Relaxed structures from a DFT study of these cases:
- rutile TiO2 with 2 La for Ti and 1 O vacancy in 12 formula units; lowest arrangement found, stress-free
- anatase TiO2 with 2 La for Ti and 1 O vacancy in 12 formula units; lowest arrangement found, stress-free
- α-PbO2-type TiO2 with 2 La for Ti and 1 O vacancy in 12 formula units; lowest arrangement found, stress-free

They can include metastable forms, forms that only their symmetry keeps from distorting, and reference structures, such as a clean host or a free molecule. Many lattices were held, and may come from another functional. Learned potentials proposed many of the starting structures, and made any amorphous part.

A crystal, started in the rutile structure (2 La, 23 O and 10 Ti atoms), loosely relaxed in PBEsol with the lattice free:
35
Lattice="4.7419 4.6011 -0.3178 4.6259 -4.4878 -0.0368 0.3398 0.2638 -9.5235" pbc="T T T"
O 6.387 1.803 -9.741
O 1.914 1.708 -9.612
Ti 5.121 -4.026 -9.452
Ti 7.562 -1.608 -8.488
O 4.019 -3.192 -8.221
O 5.967 -0.543 -8.246
O 4.08 1.241 -8.206
Ti 7.257 2.639 -8.111
O 1.376 -0.451 -7.998
Ti 4.931 0.317 -6.97
O 3.674 3.514 -6.843
O 6.431 1.703 -6.657
O 3.739 -1.144 -6.625
La 5.048 -3.647 -6.17
O 6.234 -1.652 -5.483
O 4.111 1.087 -5.298
Ti 3.446 2.768 -5.144
O 5.25 3.627 -4.775
O 8.366 1.292 -4.689
Ti 6.674 2.206 -4.6
La 4.89 -0.756 -3.666
O 7.783 -1.185 -3.314
O 6.035 1.284 -3.275
Ti 9.254 0.236 -3.182
O 2.744 -1.278 -3.071
O 5.925 -3.084 -3.029
O 8.409 1.126 -1.807
Ti 2.478 2.179 -1.836
O 5.495 3.762 -1.785
O 3.79 0.913 -1.739
Ti 6.961 2.452 -1.644
O 5.676 -0.924 -1.496
Ti 4.707 0.076 -0.385
O 3.426 3.287 -0.3
O 3.186 -1.219 -0.139

A crystal, started in the rutile structure (2 La, 23 O and 10 Ti atoms), loosely relaxed in PBEsol with the lattice free:
35
Lattice="4.44 4.3876 0.0026 4.8999 -4.8463 -0.3951 0.3782 -0.3822 -9.4612" pbc="T T T"
Ti 5.115 -5.034 -9.634
O 6.179 -3.378 -9.555
O 7.978 -1.79 -9.607
La 2.723 -2.174 -8.422
O 4.084 -4.017 -8.098
O 5.729 -1.287 -8.059
Ti 7.347 -2.947 -7.984
O 3.662 0.565 -7.98
O 5.362 3.459 -7.711
Ti 4.872 -4.81 -6.713
Ti 4.937 -0.343 -6.725
O 8.154 -1.967 -6.614
O 6.43 -3.674 -6.546
O 6.094 1.073 -6.453
O 3.504 -1.52 -6.278
O 5.931 -1.338 -5.171
Ti 2.327 -2.26 -5.048
O 8.513 0.315 -5.047
O 4.003 0.597 -4.838
O 5.457 3.343 -4.812
Ti 2.717 1.82 -4.617
Ti 5.173 -0.629 -3.785
Ti 9.377 -0.51 -3.763
O 3.504 -1.61 -3.543
O 6.201 1.023 -3.484
O 1.655 0.936 -3.292
O 3.527 2.716 -3.132
O 5.985 -1.432 -2.307
O 4.11 -3.962 -2.137
Ti 2.884 -2.687 -2.129
La 2.664 1.41 -1.247
O 3.747 -1.206 -0.915
O 1.116 -0.578 -0.814
O 6.047 0.924 -0.792
Ti 5.615 -0.905 -0.578

A crystal, started in the rutile structure (2 La, 23 O and 10 Ti atoms), relaxed in PBEsol with the lattice free:
35
Lattice="4.7901 4.5839 -0.3427 4.6202 -4.4149 -0.0713 0.3988 0.262 -9.668" pbc="T T T"
O 6.53 1.84 -9.928
O 2.022 1.633 -9.746
Ti 0.588 0.403 -9.565
Ti 3.06 2.752 -8.571
O 4.07 -3.193 -8.434
Ti 2.862 -1.664 -8.357
O 6.059 -0.592 -8.389
O 4.248 1.18 -8.285
O 1.424 -0.436 -8.101
Ti 5.078 0.2 -7
O 3.7 3.409 -6.912
O 3.783 -1.254 -6.781
O 6.401 1.348 -6.366
La 4.934 -3.59 -6.327
O 6.172 -1.59 -5.572
O 3.921 0.982 -5.352
Ti 3.4 2.682 -5.211
O 5.273 3.578 -4.844
Ti 6.68 2.198 -4.731
O 3.714 -3.141 -4.356
La 4.904 -0.756 -3.665
O 7.811 -1.152 -3.401
Ti 9.315 0.306 -3.306
O 6.084 1.314 -3.322
O 2.727 -1.224 -3.078
O 5.967 -3.053 -3.009
O 8.453 1.159 -1.885
Ti 6.98 2.429 -1.903
Ti 2.569 2.179 -1.838
O 5.519 3.706 -1.823
O 3.863 0.902 -1.708
O 5.756 -0.88 -1.496
Ti 4.878 0.174 -0.335
O 3.49 3.209 -0.262
O 3.187 -1.193 -0.172

A crystal, started in the rutile structure (2 La, 23 O and 10 Ti atoms), relaxed in r2SCAN+rVV10 with the lattice free:
35
Lattice="4.7923 4.5899 -0.3281 4.6111 -4.4102 -0.0859 0.3999 0.2316 -9.6538" pbc="T T T"
O 6.532 1.784 -9.906
O 2.023 1.596 -9.73
Ti 0.594 0.374 -9.545
Ti 3.096 2.718 -8.543
O 4.092 -3.228 -8.397
O 6.05 -0.64 -8.373
Ti 2.854 -1.731 -8.315
O 4.245 1.134 -8.274
O 1.432 -0.491 -8.096
Ti 5.099 0.143 -6.971
O 3.738 3.427 -6.917
O 3.751 -1.281 -6.738
O 6.332 1.386 -6.374
La 5.057 -3.598 -6.306
O 6.155 -1.443 -5.616
O 3.794 1.007 -5.363
Ti 3.402 2.733 -5.209
O 5.28 3.566 -4.823
Ti 6.715 2.186 -4.729
O 3.693 -3.191 -4.395
La 4.868 -0.71 -3.659
O 7.808 -1.143 -3.394
Ti 9.326 0.286 -3.295
O 6.083 1.318 -3.324
O 5.958 -3.051 -3.065
O 2.721 -1.237 -3.074
O 8.462 1.16 -1.88
Ti 6.985 2.414 -1.875
Ti 2.546 2.167 -1.835
O 5.53 3.701 -1.803
O 3.851 0.9 -1.703
O 5.732 -0.892 -1.496
Ti 4.858 0.16 -0.323
O 3.492 3.211 -0.261
O 3.176 -1.217 -0.156

A crystal, started in the rutile structure (2 La, 23 O and 10 Ti atoms), relaxed in LDA with the lattice free:
35
Lattice="4.7499 4.5192 -0.3226 4.5804 -4.3528 -0.0843 0.3935 0.2262 -9.5556" pbc="T T T"
O 6.455 1.771 -9.793
O 2.027 1.552 -9.653
Ti 0.57 0.363 -9.458
Ti 3.072 2.645 -8.463
O 4.023 -3.18 -8.344
O 6.013 -0.671 -8.289
Ti 2.809 -1.684 -8.222
O 4.227 1.099 -8.169
O 1.404 -0.449 -7.986
Ti 5.103 0.116 -6.875
O 3.688 3.361 -6.838
O 3.737 -1.278 -6.666
La 4.921 -3.525 -6.263
O 6.364 1.364 -6.346
O 6.104 -1.447 -5.558
O 3.893 0.973 -5.288
Ti 3.379 2.666 -5.146
O 5.208 3.521 -4.786
Ti 6.627 2.158 -4.68
O 3.669 -3.097 -4.32
La 4.824 -0.744 -3.595
O 7.741 -1.123 -3.366
Ti 9.235 0.284 -3.271
O 6.037 1.274 -3.275
O 2.661 -1.199 -3.055
O 5.921 -3.016 -3.034
Ti 6.903 2.371 -1.852
Ti 2.538 2.126 -1.814
O 5.461 3.643 -1.79
O 3.836 0.858 -1.709
O 3.646 -3.36 -1.53
O 5.709 -0.895 -1.461
Ti 4.808 0.141 -0.305
O 3.483 3.15 -0.265
O 3.138 -1.177 -0.157

A crystal, started in the columbite structure (2 La, 23 O and 10 Ti atoms), loosely relaxed in PBEsol with the lattice free:
35
Lattice="4.7725 -0.1964 -4.8619 4.7784 5.3422 0.2259 5.3282 -5.5942 5.1577" pbc="T T T"
Ti 5.387 0.529 -3.471
O 6.097 -0.973 -2.723
O 6.217 1.901 -2.61
O 8.313 -2.614 -1.958
O 4 0.405 -2.037
O 8.604 0.287 -1.822
O 8.433 3.079 -1.73
Ti 11.805 1.348 -1.163
Ti 2.895 1.579 -1.242
Ti 4.972 -1.324 -1.091
Ti 7.439 1.474 -1.131
Ti 9.689 -1.315 -0.763
O 6.042 -2.609 -0.379
O 6.011 0.334 -0.25
O 1.566 0.626 -0.3
O 10.734 -2.599 -0.2
O 6.164 3.267 -0.137
O 10.928 0.071 -0.042
O 3.906 -0.94 0.522
O 3.743 1.796 0.512
O 8.128 1.819 0.58
O 8.553 -1.174 0.738
O 14.128 -0.342 0.767
Ti 4.889 0.618 1.236
La 12.405 -1.788 1.366
Ti 7.302 3.293 1.37
La 10.05 1.474 1.87
O 6.098 1.817 2.193
O 7.46 -3.324 2.337
Ti 7.745 -1.402 2.314
O 5.933 -0.996 2.318
O 10.945 -0.586 2.698
O 8.294 0.282 3.099
O 8.811 -2.096 3.892
Ti 10.394 -1.069 4.315

A crystal, started in the columbite structure (2 La, 23 O and 10 Ti atoms), loosely relaxed in PBEsol with the lattice free:
35
Lattice="4.2543 0.1446 -5.1402 4.6776 5.4854 0.2301 4.7929 -5.3758 5.7982" pbc="T T T"
Ti 6.574 3.684 -4.055
Ti 4.248 0.722 -3.9
O 5.469 2.045 -3.265
O 5.307 -0.645 -3.217
O 7.664 3.136 -2.641
O 3.182 0.728 -2.406
Ti 6.349 1.786 -1.633
O 8.016 0.955 -1.418
O 10.32 2.822 -1.436
O 7.869 -1.728 -1.227
La 3.909 -1.101 -1.055
Ti 6.943 -3.455 -0.585
Ti 9.057 -0.371 -0.598
O 1.015 0.539 -0.623
O 5.534 0.575 -0.59
O 5.923 3.296 -0.626
O 3.22 2.042 0.095
O 10.247 -1.804 0.156
O 10.162 0.994 0.435
O 7.774 -3.123 1.036
O 12.652 -0.465 1.028
O 3.72 -0.536 1.234
O 8.088 -0.369 1.179
La 5.091 1.421 1.642
O 7.813 2.327 1.581
Ti 9.3 1.189 2.105
Ti 7.187 -1.617 2.199
Ti 2.738 -1.617 2.266
O 5.808 -3.127 2.644
O 10.285 -0.498 2.809
O 5.907 -0.462 2.97
O 8.137 -1.933 3.66
O 8.351 0.763 3.797
Ti 6.895 -3.444 4.503
Ti 9.516 -0.775 4.556

A crystal, started in the columbite structure (2 La, 23 O and 10 Ti atoms), loosely relaxed in PBEsol with the lattice free:
35
Lattice="4.7439 0.0558 -4.9763 4.8139 5.574 0.0025 4.6347 -5.4244 4.9384" pbc="T T T"
Ti 4.903 1.08 -3.707
La 7.057 4.162 -3.579
O 5.815 -0.578 -2.904
O 5.928 2.243 -2.639
O 3.57 0.51 -2.224
O 8.422 0.817 -2.187
O 8.413 3.371 -1.869
La 12.155 1.528 -1.501
Ti 9.443 -0.874 -1.378
Ti 4.734 -0.968 -1.24
Ti 7.2 1.777 -1.18
Ti 4.638 3.96 -1.094
O 10.595 -2.031 -0.662
O 6.312 3.518 -0.476
O 5.986 -2.12 -0.421
O 5.86 0.696 -0.425
O 10.576 0.48 -0.215
O 1.378 0.864 -0.147
O 13.284 -0.207 -0.013
O 3.741 2.395 0.074
O 8.286 -0.554 0.227
O 3.705 -0.577 0.36
O 8.273 -3.218 0.501
O 8.121 2.121 0.544
Ti 7.105 -1.695 1.024
Ti 9.578 1.155 1.099
Ti 2.39 -1.615 1.192
Ti 4.83 1.101 1.164
O 5.937 2.304 1.839
O 5.966 -3.384 1.983
O 5.903 -0.408 2.086
O 9.634 -0.122 2.479
O 3.475 -2.011 2.709
O 7.916 -2.041 2.75
Ti 7.029 -3.625 3.629

A crystal, started in the columbite structure (2 La, 23 O and 10 Ti atoms), loosely relaxed in PBEsol with the lattice free:
35
Lattice="4.6601 0.3167 -5.0467 4.8565 5.815 -0.172 4.5052 -5.6789 5.2568" pbc="T T T"
Ti 7.116 4.283 -3.842
Ti 4.673 1.158 -3.529
O 5.555 2.632 -2.888
O 5.764 -0.095 -2.701
O 10.945 2.859 -2.748
O 9.113 1.004 -2.505
O 8.223 3.857 -2.301
O 8.233 -1.42 -2.071
O 3.569 0.955 -1.852
Ti 9.668 -0.521 -1.44
La 7.192 1.726 -1.37
Ti 4.329 -0.719 -1.098
Ti 11.666 2.268 -1.067
O 5.698 -1.905 -0.421
O 10.738 -1.761 -0.325
O 10.578 1.052 -0.329
O 0.835 0.673 -0.201
O 5.874 3.293 0.004
O 8.398 -0.077 0.129
O 5.721 0.516 0.112
O 3.2 -0.664 0.283
O 3.334 2.318 0.423
O 7.798 -2.873 0.574
O 8.36 2.539 0.611
Ti 6.983 -1.17 0.698
O 12.76 -0.137 0.818
Ti 4.983 1.816 1.166
Ti 2.407 -1.899 1.453
Ti 9.434 1.275 1.458
O 10.271 -0.403 2.097
O 6.58 -1.005 2.429
O 5.791 -3.604 2.597
O 8.266 1.014 2.943
La 8.892 -1.203 3.769
Ti 6.524 -3.924 4.238

A crystal, started in the columbite structure (La2Ti10O23), relaxed in PBEsol with the lattice free:
{"group": "P-1", "cell": {"a": 6.869, "b": 7.011, "c": 8.913, "alpha": 94.63, "beta": 91.7, "gamma": 115.51}, "sites": [["La", "2i", 0.2729, 0.2352, 0.0051], ["O", "1d", 0.5, 0, 0], ["O", "2i", 0.0705, 0.4682, 0.3435], ["O", "2i", 0.072, 0.8379, 0.923], ["O", "2i", 0.107, 0.8591, 0.4777], ["O", "2i", 0.1478, 0.1295, 0.7469], ["O", "2i", 0.1782, 0.4925, 0.8916], ["O", "2i", 0.2079, 0.829, 0.2085], ["O", "2i", 0.2582, 0.2241, 0.3017], ["O", "2i", 0.3397, 0.4613, 0.5874], ["O", "2i", 0.3561, 0.8489, 0.7198], ["O", "2i", 0.4128, 0.5868, 0.1469], ["O", "2i", 0.4785, 0.8208, 0.4375], ["Ti", "2i", 0.0856, 0.3508, 0.682], ["Ti", "2i", 0.0889, 0.8459, 0.6832], ["Ti", "2i", 0.2491, 0.7461, 0.0187], ["Ti", "2i", 0.3784, 0.5409, 0.3517], ["Ti", "2i", 0.3851, 0.0466, 0.3673]]}

A crystal, started in the columbite structure (La2Ti10O23), loosely relaxed in r2SCAN+rVV10 with the lattice free:
{"group": "P-1", "cell": {"a": 6.866, "b": 7.017, "c": 8.93, "alpha": 94.36, "beta": 91.91, "gamma": 115.56}, "sites": [["La", "2i", 0.2746, 0.2342, 0.0078], ["O", "1d", 0.5, 0, 0], ["O", "2i", 0.0689, 0.4688, 0.3441], ["O", "2i", 0.0714, 0.835, 0.9217], ["O", "2i", 0.106, 0.8593, 0.4776], ["O", "2i", 0.1514, 0.1297, 0.7469], ["O", "2i", 0.1803, 0.4932, 0.8916], ["O", "2i", 0.2059, 0.8315, 0.2079], ["O", "2i", 0.2568, 0.2247, 0.3035], ["O", "2i", 0.3401, 0.4619, 0.5871], ["O", "2i", 0.358, 0.8476, 0.7202], ["O", "2i", 0.4104, 0.5881, 0.1483], ["O", "2i", 0.4787, 0.8215, 0.4373], ["Ti", "2i", 0.0867, 0.3501, 0.6822], ["Ti", "2i", 0.0911, 0.8467, 0.6832], ["Ti", "2i", 0.2486, 0.7449, 0.0199], ["Ti", "2i", 0.3766, 0.5416, 0.3532], ["Ti", "2i", 0.3842, 0.0468, 0.3677]]}

A crystal, started in the columbite structure (La2Ti10O23), loosely relaxed in LDA with the lattice free:
{"group": "P-1", "cell": {"a": 6.802, "b": 6.949, "c": 8.815, "alpha": 94.12, "beta": 91.82, "gamma": 115.6}, "sites": [["La", "2i", 0.2734, 0.2332, 0.0071], ["O", "1d", 0.5, 0, 0], ["O", "2i", 0.0706, 0.4701, 0.345], ["O", "2i", 0.0717, 0.8369, 0.9215], ["O", "2i", 0.1077, 0.8599, 0.4775], ["O", "2i", 0.1516, 0.1303, 0.7464], ["O", "2i", 0.173, 0.4885, 0.8917], ["O", "2i", 0.2066, 0.8324, 0.2082], ["O", "2i", 0.2544, 0.2243, 0.302], ["O", "2i", 0.3411, 0.4629, 0.5859], ["O", "2i", 0.3567, 0.844, 0.7215], ["O", "2i", 0.4101, 0.5884, 0.1456], ["O", "2i", 0.4786, 0.8225, 0.4361], ["Ti", "2i", 0.0839, 0.3507, 0.6819], ["Ti", "2i", 0.0894, 0.8464, 0.685], ["Ti", "2i", 0.2489, 0.7432, 0.0196], ["Ti", "2i", 0.3784, 0.5414, 0.3536], ["Ti", "2i", 0.3842, 0.0473, 0.3677]]}
